Relaxed structures: Cmcm La3TaO7(110) on Fd-3m Si(111)

1 cell of La3TaO7(110) on 4 of Si(111), with [1-10] along [1-21]; the film is strained by −0.9% and −1.2% in the plane and +0.9% along its normal. The learned potential PET-MAD placed the film on the substrate, for up to three pairs of terminations. DFT then relaxed up to 6 Å on each side of the interface, with the rest of the substrate held and the rest of the film rigid, and the same atoms of each slab alone.

The interface (4 H, 18 La, 42 O, 64 Si and 6 Ta atoms), relaxed in r2SCAN+rVV10:
134
Lattice="0 6.6516 0 -7.6806 0 0 0 0 60.48" pbc="T T F"
H -7.669 0.006 7.138
H -3.829 0.006 7.138
H -5.749 3.332 7.138
H -1.909 3.332 7.138
Si -7.672 0.004 8.632
Si -3.832 0.004 8.632
Si -5.752 3.33 8.632
Si -1.912 3.33 8.632
Si -5.753 1.111 9.388
Si -1.913 1.111 9.388
Si -7.673 4.437 9.388
Si -3.833 4.437 9.388
Si -5.751 1.112 11.737
Si -1.911 1.112 11.737
Si -7.671 4.438 11.737
Si -3.831 4.438 11.737
Si -7.671 2.22 12.516
Si -3.831 2.22 12.516
Si -5.751 5.546 12.516
Si -1.911 5.546 12.516
Si -3.84 2.217 14.863
Si 0 2.217 14.863
Si -5.76 5.543 14.863
Si -1.92 5.543 14.863
Si -3.84 0 15.647
Si 0 0 15.647
Si -5.76 3.326 15.647
Si -1.92 3.326 15.647
Si -3.84 0 17.998
Si 0 0 17.998
Si -5.76 3.326 17.998
Si -1.92 3.326 17.998
Si -5.76 1.109 18.782
Si -1.92 1.109 18.782
Si -3.84 4.434 18.782
Si 0 4.434 18.782
Si -5.76 1.109 21.134
Si -1.92 1.109 21.134
Si -3.84 4.434 21.134
Si 0 4.434 21.134
Si -3.84 2.217 21.918
Si 0 2.217 21.918
Si -5.76 5.543 21.918
Si -1.92 5.543 21.918
Si -3.84 2.217 24.27
Si 0 2.217 24.27
Si -5.76 5.543 24.27
Si -1.92 5.543 24.27
Si -3.84 0 25.054
Si 0 0 25.054
Si -5.76 3.326 25.054
Si -1.92 3.326 25.054
Si -7.678 0.013 27.397
Si -5.758 3.329 27.414
Si -1.953 3.321 27.424
Si -3.842 6.643 27.414
Si -0.009 4.443 28.144
Si -5.755 1.108 28.185
Si -1.92 1.098 28.186
Si -3.872 4.447 28.272
Si -1.958 1.014 30.515
Si -0.072 4.401 30.512
Si -5.675 1.113 30.557
Si -3.706 4.293 30.714
Si -5.698 5.456 30.829
Si -0.012 2.147 31.266
Si -1.876 5.539 31.545
Si -3.791 2.093 31.562
O -0.07 2.288 32.908
La -1.844 1.276 34.074
La -7.428 4.312 34.205
O -0.307 6.405 34.767
O -1.831 3.458 34.99
O -5.406 4.085 35.314
O -2.182 1.217 36.461
O -7.528 2.772 36.527
O -5.283 1.254 36.726
La -3.852 5.949 36.745
Ta -5.667 3.142 36.994
Ta -1.805 3.16 36.959
La -7.555 0.183 37.073
O -1.572 5.046 37.332
O -3.696 3.425 37.371
O -5.924 5.102 37.62
O -1.495 2.703 38.841
O -5.906 2.829 38.952
O -3.693 6.261 38.982
O -7.633 6.53 39.38
La -3.739 1.877 39.608
La -5.656 5.202 40.075
La -1.816 5.198 40.072
La -7.578 1.871 40.54
O -3.733 3.904 40.735
O -7.569 4.132 41.067
O -5.383 0.999 41.279
O -2.107 0.989 41.28
O -7.577 0.35 42.79
O -5.363 5.364 42.836
O -2.085 5.358 42.841
La -3.735 3.531 43.045
Ta -5.656 0.626 43.221
Ta -1.816 0.626 43.222
La -7.574 4.374 43.399
O -3.737 0.915 43.649
O -5.948 2.541 43.603
O -1.542 2.546 43.597
O -5.932 0.249 45.163
O -1.531 0.266 45.165
O -3.739 3.773 45.377
O -7.577 4.001 45.708
La -3.739 6.032 45.907
La -5.656 2.706 46.374
La -1.816 2.702 46.371
La -7.578 6.027 46.839
O -3.733 1.408 47.034
O -7.548 1.645 47.459
O -2.08 5.098 47.501
O -5.348 5.16 47.511
O -2.075 2.823 48.926
O -5.389 2.848 48.997
O -7.54 4.483 48.985
La -3.708 1.112 49.392
Ta -5.636 4.748 49.411
Ta -1.785 4.795 49.469
O -1.439 0.037 49.75
La -7.622 1.959 49.687
O -5.995 0.02 49.868
O -3.7 5.119 49.921
O -1.502 4.028 51.202
O -5.84 4.34 51.308
O -4.331 1.52 51.74
La -3.648 3.703 52.124
La -5.709 6.504 52.363
O -4.311 5.366 53.403

The strained slab of Cmcm La3TaO7(110) alone (18 La, 42 O and 6 Ta atoms), relaxed in r2SCAN+rVV10:
66
Lattice="0 6.6516 0 -7.6806 0 0 0 0 33.6" pbc="T T F"
O -0.488 2.544 6.581
La -1.915 1.423 7.627
La -7.522 4.226 7.881
O -0.514 6.408 8.244
O -2.026 3.564 8.676
O -5.392 3.99 8.856
O -2.194 1.244 10.112
O -7.58 2.802 10.085
O -5.326 1.242 10.255
La -3.849 5.945 10.332
La -7.602 0.163 10.606
Ta -5.681 3.129 10.563
Ta -1.842 3.165 10.596
O -3.742 3.425 11.017
O -1.602 5.065 10.982
O -5.961 5.099 11.136
O -5.956 2.825 12.518
O -1.544 2.755 12.49
O -3.747 6.269 12.561
O -7.655 6.556 12.922
La -3.775 1.887 13.188
La -5.692 5.212 13.655
La -1.853 5.208 13.652
La -7.614 1.881 14.12
O -3.77 3.914 14.315
O -7.606 4.142 14.647
O -5.419 1.009 14.86
O -2.143 0.999 14.86
O -7.613 0.36 16.371
O -5.4 5.375 16.416
O -2.121 5.368 16.421
La -3.772 3.541 16.625
Ta -5.692 0.637 16.802
Ta -1.853 0.637 16.802
La -7.61 4.384 16.979
O -3.773 0.925 17.23
O -5.984 2.551 17.184
O -1.578 2.557 17.177
O -5.968 0.259 18.743
O -1.567 0.276 18.745
O -3.775 3.783 18.957
O -7.613 4.011 19.288
La -3.775 6.043 19.487
La -5.692 2.716 19.954
La -1.853 2.713 19.951
La -7.614 6.037 20.419
O -3.77 1.418 20.614
O -7.584 1.656 21.039
O -2.116 5.108 21.081
O -5.384 5.17 21.091
O -2.111 2.833 22.507
O -5.425 2.859 22.577
O -7.576 4.494 22.565
La -3.744 1.122 22.973
Ta -5.672 4.758 22.991
Ta -1.821 4.806 23.049
O -1.475 0.047 23.33
La -7.658 1.969 23.267
O -6.031 0.03 23.448
O -3.736 5.129 23.501
O -1.539 4.038 24.783
O -5.876 4.35 24.888
O -4.367 1.53 25.32
La -3.684 3.713 25.705
La -5.745 6.514 25.943
O -4.347 5.376 26.983

The interface (4 H, 18 La, 42 O, 64 Si and 6 Ta atoms), relaxed in r2SCAN+rVV10:
134
Lattice="0 6.6516 0 -7.6806 0 0 0 0 60.48" pbc="T T F"
H -7.669 0.006 6.779
H -3.829 0.006 6.779
H -5.749 3.332 6.779
H -1.909 3.332 6.779
Si -7.672 0.004 8.273
Si -3.832 0.004 8.273
Si -5.752 3.33 8.273
Si -1.912 3.33 8.273
Si -5.753 1.111 9.029
Si -1.913 1.111 9.029
Si -7.673 4.437 9.029
Si -3.833 4.437 9.029
Si -5.751 1.112 11.378
Si -1.911 1.112 11.378
Si -7.671 4.438 11.378
Si -3.831 4.438 11.378
Si -7.671 2.22 12.157
Si -3.831 2.22 12.157
Si -5.751 5.546 12.157
Si -1.911 5.546 12.157
Si -3.84 2.217 14.504
Si 0 2.217 14.504
Si -5.76 5.543 14.504
Si -1.92 5.543 14.504
Si -3.84 0 15.288
Si 0 0 15.288
Si -5.76 3.326 15.288
Si -1.92 3.326 15.288
Si -3.84 0 17.64
Si 0 0 17.64
Si -5.76 3.326 17.64
Si -1.92 3.326 17.64
Si -5.76 1.109 18.424
Si -1.92 1.109 18.424
Si -3.84 4.434 18.424
Si 0 4.434 18.424
Si -5.76 1.109 20.776
Si -1.92 1.109 20.776
Si -3.84 4.434 20.776
Si 0 4.434 20.776
Si -3.84 2.217 21.559
Si 0 2.217 21.559
Si -5.76 5.543 21.559
Si -1.92 5.543 21.559
Si -3.84 2.217 23.911
Si 0 2.217 23.911
Si -5.76 5.543 23.911
Si -1.92 5.543 23.911
Si -3.84 0 24.695
Si 0 0 24.695
Si -5.76 3.326 24.695
Si -1.92 3.326 24.695
Si -5.751 3.328 27.047
Si -1.908 3.342 27.048
Si -7.654 0.005 27.062
Si -3.834 0.005 27.055
Si -1.913 1.124 27.804
Si -7.662 4.438 27.83
Si -3.836 4.438 27.837
Si -5.73 1.127 27.864
Si -1.839 1.117 30.193
Si -7.615 4.393 30.159
Si -3.929 4.5 30.228
Si -5.868 1.002 30.28
Si -3.888 2.179 30.445
Si -1.875 5.508 30.902
Si -7.667 2.241 31.135
Si -5.822 5.506 31.242
O -1.765 5.447 32.544
La -2.202 3.267 33.512
La -0.147 6.321 34
O -1.547 1.317 34.353
O -0.547 4.243 34.953
O -3.468 3.551 35.304
O -0.193 6.467 36.423
O -5.761 4.884 36.503
La -1.991 1.623 36.699
O -3.53 6.371 36.733
Ta -0.013 4.485 36.909
Ta -3.916 4.472 36.975
La -5.701 0.86 37.065
O -7.395 2.593 37.18
O -1.907 4.26 37.403
O -4.124 2.533 37.593
O -7.412 4.851 38.823
O -4.14 4.776 38.933
O -1.862 1.337 39.03
O -5.828 1.041 39.275
La -1.94 5.719 39.582
La -3.857 2.394 40.049
La -0.018 2.398 40.047
La -5.78 5.725 40.515
O -1.935 3.692 40.71
O -5.771 3.464 41.042
O -3.584 6.597 41.254
O -0.308 6.607 41.255
O -5.778 0.594 42.765
O -3.565 2.232 42.811
O -0.286 2.238 42.816
La -1.937 4.065 43.02
Ta -3.858 0.318 43.196
Ta -0.018 0.318 43.197
La -5.775 3.222 43.374
O -1.939 0.029 43.624
O -7.424 5.05 43.572
O -4.149 5.055 43.578
O -7.413 0.678 45.14
O -4.134 0.695 45.138
O -1.94 3.823 45.352
O -5.779 3.595 45.683
La -1.94 1.564 45.881
La -3.857 4.89 46.348
La -0.018 4.894 46.346
La -5.78 1.569 46.814
O -1.935 6.188 47.009
O -5.721 5.951 47.401
O -3.562 2.438 47.496
O -0.303 2.477 47.481
O -0.283 4.743 48.869
O -5.747 3.024 48.951
O -3.536 4.713 49.059
La -1.866 6.442 49.255
Ta -3.822 2.815 49.413
Ta -0.039 2.801 49.446
O -7.366 0.891 49.711
La -5.798 5.695 49.733
O -4.068 0.834 49.856
O -1.921 2.361 49.851
O -7.299 3.604 51.167
O -4.304 3.146 51.296
O -5.161 5.939 52.156
La -3.846 1.055 52.366
La -5.872 3.894 52.869
O -4.966 2.132 53.784

The strained slab of Cmcm La3TaO7(110) alone (18 La, 42 O and 6 Ta atoms), relaxed in r2SCAN+rVV10:
66
Lattice="0 6.6516 0 -7.6806 0 0 0 0 34.56" pbc="T T F"
O -1 5.269 6.644
La -1.915 3.493 7.597
La -7.587 6.327 8.124
O -1.204 1.459 8.327
O -0.355 4.264 9.154
O -3.34 3.772 9.313
O -5.65 5.012 10.606
O -0.123 6.549 10.607
La -1.844 1.722 10.748
O -3.411 6.496 10.758
Ta -3.777 4.592 11.032
Ta -7.557 4.582 11.07
La -5.59 0.969 11.17
O -7.278 2.683 11.38
O -1.794 4.36 11.507
O -4.001 2.65 11.608
O -7.294 4.934 12.982
O -4.024 4.902 12.998
O -1.768 1.45 13.089
O -5.688 1.156 13.371
La -1.824 5.831 13.669
La -7.582 2.509 14.133
La -3.741 2.506 14.136
La -5.664 5.836 14.602
O -1.819 3.803 14.796
O -5.655 3.575 15.129
O -3.468 0.057 15.341
O -0.192 0.067 15.341
O -5.662 0.706 16.852
O -3.449 2.343 16.897
O -0.17 2.349 16.902
La -1.821 4.176 17.107
Ta -7.582 0.429 17.283
Ta -3.741 0.429 17.283
La -5.659 3.333 17.46
O -1.823 0.14 17.711
O -7.308 5.161 17.658
O -4.033 5.166 17.665
O -7.297 0.789 19.226
O -4.018 0.807 19.225
O -1.824 3.935 19.439
O -5.663 3.706 19.769
La -1.824 1.675 19.968
La -7.582 5.005 20.433
La -3.741 5.001 20.435
La -5.664 1.68 20.901
O -1.819 6.299 21.095
O -5.605 6.063 21.488
O -3.446 2.549 21.583
O -0.187 2.589 21.567
O -5.631 3.135 23.038
O -0.167 4.854 22.956
O -3.42 4.824 23.146
La -1.75 6.553 23.342
Ta -7.603 2.912 23.533
Ta -3.705 2.926 23.5
O -7.25 1.002 23.798
La -5.682 5.806 23.819
O -3.951 0.945 23.943
O -1.804 2.472 23.938
O -7.183 3.715 25.254
O -4.188 3.257 25.382
O -5.045 6.05 26.242
La -3.73 1.166 26.453
La -5.756 4.005 26.956
O -4.85 2.243 27.87

The interface (4 H, 18 La, 42 O, 64 Si and 6 Ta atoms), relaxed in r2SCAN+rVV10:
134
Lattice="0 6.6516 0 -7.6806 0 0 0 0 60.48" pbc="T T F"
H -7.669 0.006 7.781
H -3.829 0.006 7.781
H -5.749 3.332 7.781
H -1.909 3.332 7.781
Si -7.672 0.004 9.275
Si -3.832 0.004 9.275
Si -5.752 3.33 9.275
Si -1.912 3.33 9.275
Si -5.753 1.111 10.031
Si -1.913 1.111 10.031
Si -7.673 4.437 10.031
Si -3.833 4.437 10.031
Si -5.751 1.112 12.38
Si -1.911 1.112 12.38
Si -7.671 4.438 12.38
Si -3.831 4.438 12.38
Si -7.671 2.22 13.159
Si -3.831 2.22 13.159
Si -5.751 5.546 13.159
Si -1.911 5.546 13.159
Si -3.84 2.217 15.506
Si 0 2.217 15.506
Si -5.76 5.543 15.506
Si -1.92 5.543 15.506
Si -3.84 0 16.29
Si 0 0 16.29
Si -5.76 3.326 16.29
Si -1.92 3.326 16.29
Si -3.84 0 18.642
Si 0 0 18.642
Si -5.76 3.326 18.642
Si -1.92 3.326 18.642
Si -5.76 1.109 19.425
Si -1.92 1.109 19.425
Si -3.84 4.434 19.425
Si 0 4.434 19.425
Si -5.76 1.109 21.777
Si -1.92 1.109 21.777
Si -3.84 4.434 21.777
Si 0 4.434 21.777
Si -3.84 2.217 22.561
Si 0 2.217 22.561
Si -5.76 5.543 22.561
Si -1.92 5.543 22.561
Si -3.84 2.217 24.913
Si 0 2.217 24.913
Si -5.76 5.543 24.913
Si -1.92 5.543 24.913
Si -3.84 0 25.697
Si 0 0 25.697
Si -5.76 3.326 25.697
Si -1.92 3.326 25.697
Si -0.021 0.018 28.048
Si -3.813 6.644 28.049
Si -5.754 3.329 28.069
Si -1.927 3.299 28.058
Si -5.748 1.076 28.787
Si -0.012 4.454 28.798
Si -1.924 1.104 28.911
Si -3.83 4.443 28.856
Si -5.667 1.269 31.158
Si -3.804 4.422 31.239
Si -0.074 4.462 31.157
Si -1.916 1.201 31.279
Si -5.766 5.63 31.485
Si -7.606 2.258 31.986
Si -1.964 5.644 32.118
Si -3.813 2.277 32.197
O -1.901 5.484 33.741
La -0.196 4.143 34.515
La -5.68 1.087 34.612
O -6.191 5.606 35.025
O -0.096 1.918 35.41
O -3.703 1.328 35.725
O -5.801 2.654 36.922
O -0.445 4.188 36.864
O -3.561 4.151 37.142
La -2.146 6.106 37.059
Ta -0.078 2.226 37.356
Ta -3.948 2.265 37.403
La -5.823 5.223 37.451
O -7.511 0.342 37.695
O -1.97 1.977 37.757
O -4.205 0.297 38
O -7.442 2.669 39.241
O -1.956 5.789 39.34
O -4.176 2.554 39.355
O -5.899 5.507 39.739
La -2.004 3.52 39.986
La -3.921 0.195 40.452
La -0.081 0.199 40.45
La -5.843 3.526 40.918
O -1.999 1.493 41.113
O -5.835 1.265 41.445
O -3.648 4.398 41.657
O -0.372 4.408 41.658
O -3.629 0.033 43.214
O -0.35 0.039 43.219
O -5.842 5.047 43.168
La -2 1.866 43.423
Ta -3.921 4.771 43.599
Ta -0.081 4.771 43.6
La -5.839 1.023 43.777
O -7.488 2.85 43.975
O -4.213 2.856 43.981
O -2.002 4.482 44.027
O -7.477 5.131 45.543
O -4.197 5.148 45.541
O -2.004 1.624 45.755
O -5.842 1.396 46.086
La -2.004 6.016 46.285
La -0.081 2.695 46.749
La -3.921 2.691 46.751
La -5.843 6.021 47.217
O -1.999 3.989 47.412
O -5.807 3.722 47.769
O -3.647 0.251 47.93
O -0.309 0.562 47.873
O -5.806 0.958 49.509
O -3.624 2.524 49.52
O -7.435 5.236 49.623
Ta -3.862 0.636 49.846
La -2.041 4.338 49.755
Ta -7.664 0.45 49.886
O -1.958 0.168 50.14
O -0.552 2.461 50.096
La -5.927 3.455 50.185
O -4.292 5.371 50.253
O -7.516 0.535 51.776
O -3.817 0.906 51.841
La -1.68 1.852 52.163
O -2.396 3.973 52.175
O -5.795 4.005 52.387
La -4.236 5.301 52.669

The strained slab of Cmcm La3TaO7(110) alone (18 La, 42 O and 6 Ta atoms), relaxed in r2SCAN+rVV10:
66
Lattice="0 6.6516 0 -7.6806 0 0 0 0 32" pbc="T T F"
La -0.41 4.219 6.922
O -1.974 5.532 7.191
La -5.552 1.033 7.428
O -6.244 5.55 7.398
O -7.674 1.984 7.75
O -3.692 2.305 7.822
O -0.463 4.162 9.323
La -2.094 6.071 9.404
O -4.382 0.406 9.538
O -5.811 2.696 9.451
Ta -3.848 2.412 9.721
Ta -0.044 2.237 9.755
La -5.884 5.175 9.809
O -7.469 0.353 10.029
O -3.597 4.279 9.963
O -1.973 1.915 10.078
O -4.151 2.318 11.738
O -7.494 2.619 11.665
O -1.969 5.813 11.828
O -5.85 5.518 12.114
La -2.011 3.507 12.389
La -3.928 0.182 12.856
La -0.088 0.186 12.854
La -5.85 3.513 13.322
O -2.005 1.48 13.516
O -5.841 1.252 13.849
O -3.654 4.385 14.061
O -0.379 4.395 14.061
O -3.635 0.02 15.617
O -0.357 0.026 15.622
O -5.848 5.034 15.572
La -2.007 1.853 15.826
Ta -3.928 4.758 16.003
Ta -0.088 4.758 16.003
La -5.846 1.01 16.18
O -7.494 2.838 16.378
O -4.22 2.843 16.385
O -2.009 4.469 16.431
O -7.483 5.118 17.946
O -4.204 5.135 17.945
O -2.011 1.611 18.159
O -5.849 1.383 18.489
La -2.011 6.003 18.688
La -3.928 2.678 19.155
La -0.088 2.682 19.152
La -5.85 6.009 19.621
O -2.005 3.976 19.815
O -5.813 3.709 20.172
O -3.654 0.238 20.334
O -0.316 0.549 20.276
O -5.813 0.945 21.912
O -3.631 2.511 21.923
O -7.442 5.223 22.026
Ta -3.869 0.624 22.249
La -2.048 4.326 22.158
Ta -7.671 0.437 22.289
O -1.964 0.155 22.544
O -0.559 2.448 22.499
La -5.934 3.443 22.588
O -4.299 5.358 22.657
O -7.523 0.522 24.18
O -3.823 0.893 24.244
La -1.687 1.839 24.566
O -2.403 3.96 24.579
O -5.802 3.992 24.79
La -4.243 5.288 25.073
